Relaxed point defects in AgInCdS3 (C2221)

Each is one defect in a periodic cell, named by the atoms that it adds and removes. Nearby atoms may have rearranged, and its site needn't be the most stable one. Unless it was free, the lattice is the bulk crystal's, which may come from another functional.

One Ag vacancy (Ag11Cd12In12S36), relaxed in r2SCAN+rVV10:
71
Lattice="0 0 -11.659 8.5405 8.8536 0 17.081 0 -23.3179" pbc="T T T"
In 18.503 2.909 -32.115
Cd 21.402 5.899 -32.061
Ag 24.287 8.784 -32.15
S 19.885 4.399 -30.68
S 17.08 1.509 -30.621
S 22.833 7.376 -30.573
In 15.703 2.937 -29.144
Ag 18.51 5.88 -29.141
S 14.292 1.478 -27.722
S 17.086 4.37 -27.667
S 19.903 7.394 -27.641
In 18.446 2.904 -26.18
Cd 21.405 5.898 -26.221
Ag 15.746 0.07 -26.145
S 11.352 1.458 -24.829
S 19.907 4.402 -24.835
S 17.085 7.415 -24.772
S 14.263 4.401 -24.698
S 22.823 7.366 -24.728
S 17.21 1.451 -24.644
Cd 12.786 0 -23.318
In 15.727 2.913 -23.347
Ag 18.508 5.868 -23.312
S 14.282 1.487 -21.908
S 17.06 4.388 -21.844
S 19.892 7.396 -21.807
In 9.934 0.001 -20.398
Cd 12.864 2.956 -20.415
Ag 15.631 5.907 -20.396
S 11.362 1.46 -18.995
S 14.264 4.403 -18.869
S 17.077 7.417 -18.933
In 7.117 0 -17.488
Cd 12.795 0 -17.488
Ag 9.969 2.974 -17.495
Cd 12.753 5.907 -17.483
S 14.245 7.404 -16.067
S 8.537 1.436 -16.044
S 11.345 4.454 -15.956
In 9.934 -0.001 -14.579
Ag 7.091 2.946 -14.581
Cd 12.862 2.955 -14.574
Ag 15.636 5.895 -14.566
In 9.963 5.944 -14.521
Cd 12.78 8.808 -14.513
S 5.715 1.455 -13.065
S 8.519 4.466 -13.133
S 11.246 7.44 -13.075
In 7.134 0 -11.659
Ag 9.968 2.986 -11.665
Cd 12.724 5.947 -11.702
Cd 4.184 2.906 -11.616
In 7.187 5.94 -11.63
S 5.722 4.453 -10.279
S 8.669 7.403 -10.333
S 14.256 7.399 -10.253
S 2.706 1.414 -10.243
S 8.544 1.439 -10.204
S 11.367 4.452 -10.142
Cd 4.24 0.046 -8.805
Ag 7.095 2.959 -8.752
In 9.906 5.949 -8.797
S 11.354 7.357 -7.35
S 5.705 1.449 -7.251
S 8.545 4.484 -7.31
Ag 1.431 0 -5.829
Cd 4.213 2.947 -5.835
In 7.162 5.916 -5.833
S 5.724 4.451 -4.449
S 8.539 7.345 -4.356
S 2.814 1.496 -4.308
